Relaxed structures: La3Pt2NiIn3

In La3Pt2NiIn3, a fraction x of the Ni atoms was replaced by Au. Every composition used one cell of 18 atoms with 2 of these sites, and the atoms and the lattice relaxed.

La3Pt2NiIn3 (P-62m), relaxed in PBEsol:
{"group": "P-62m", "cell": {"a": 7.582, "c": 4.092}, "sites": [["In", "3g", 0, 0.2367, 0.5], ["La", "3f", 0, 0.5857, 0], ["Ni", "1a", 0, 0, 0], ["Pt", "2d", "1/3", "2/3", 0.5]]}

La3Pt2NiIn3 (P-62m), relaxed in r2SCAN+rVV10:
{"group": "P-62m", "cell": {"a": 7.643, "c": 4.108}, "sites": [["In", "3g", 0, 0.2348, 0.5], ["La", "3f", 0, 0.5848, 0], ["Ni", "1a", 0, 0, 0], ["Pt", "2d", "1/3", "2/3", 0.5]]}

La3Pt2NiIn3 (P-62m), relaxed in HSE06:
{"group": "P-62m", "cell": {"a": 7.692, "c": 4.114}, "sites": [["In", "3g", 0, 0.2357, 0.5], ["La", "3f", 0, 0.5847, 0], ["Ni", "1a", 0, 0, 0], ["Pt", "2d", "1/3", "2/3", 0.5]]}

La6Pt4NiAuIn6 (P-62m), relaxed in PBEsol:
{"group": "P-62m", "cell": {"a": 7.615, "c": 8.281}, "sites": [["Au", "1a", 0, 0, 0], ["In", "6i", 0, 0.7565, 0.2614], ["La", "3f", 0, 0.4222, 0], ["La", "3g", 0, 0.4122, 0.5], ["Ni", "1b", 0, 0, 0.5], ["Pt", "4h", "1/3", "2/3", 0.2495]]}

La6Pt4NiAuIn6 (P-62m), relaxed in r2SCAN+rVV10:
{"group": "P-62m", "cell": {"a": 7.674, "c": 8.312}, "sites": [["Au", "1a", 0, 0, 0], ["In", "6i", 0, 0.7581, 0.2615], ["La", "3f", 0, 0.4228, 0], ["La", "3g", 0, 0.4128, 0.5], ["Ni", "1b", 0, 0, 0.5], ["Pt", "4h", "1/3", "2/3", 0.2493]]}

La6Pt4NiAuIn6 (P-62m), relaxed in HSE06:
{"group": "P-62m", "cell": {"a": 7.715, "c": 8.341}, "sites": [["Au", "1a", 0, 0, 0], ["In", "6i", 0, 0.7574, 0.2618], ["La", "3f", 0, 0.4232, 0], ["La", "3g", 0, 0.4126, 0.5], ["Ni", "1b", 0, 0, 0.5], ["Pt", "4h", "1/3", "2/3", 0.2495]]}

La3Pt2AuIn3 (P-62m), relaxed in r2SCAN:
{"group": "P-62m", "cell": {"a": 7.774, "c": 4.199}, "sites": [["Au", "1a", 0, 0, 0], ["In", "3g", 0, 0.2517, 0.5], ["La", "3f", 0, 0.5823, 0], ["Pt", "2d", "1/3", "2/3", 0.5]]}

La3Pt2AuIn3 (P-62m), relaxed in r2SCAN+rVV10:
{"group": "P-62m", "cell": {"a": 7.726, "c": 4.184}, "sites": [["Au", "1a", 0, 0, 0], ["In", "3g", 0, 0.7485, 0.5], ["La", "3f", 0, 0.4179, 0], ["Pt", "2d", "1/3", "2/3", 0.5]]}

La3Pt2AuIn3 (P-62m), relaxed in HSE06:
{"group": "P-62m", "cell": {"a": 7.768, "c": 4.196}, "sites": [["Au", "1a", 0, 0, 0], ["In", "3g", 0, 0.7477, 0.5], ["La", "3f", 0, 0.418, 0], ["Pt", "2d", "1/3", "2/3", 0.5]]}
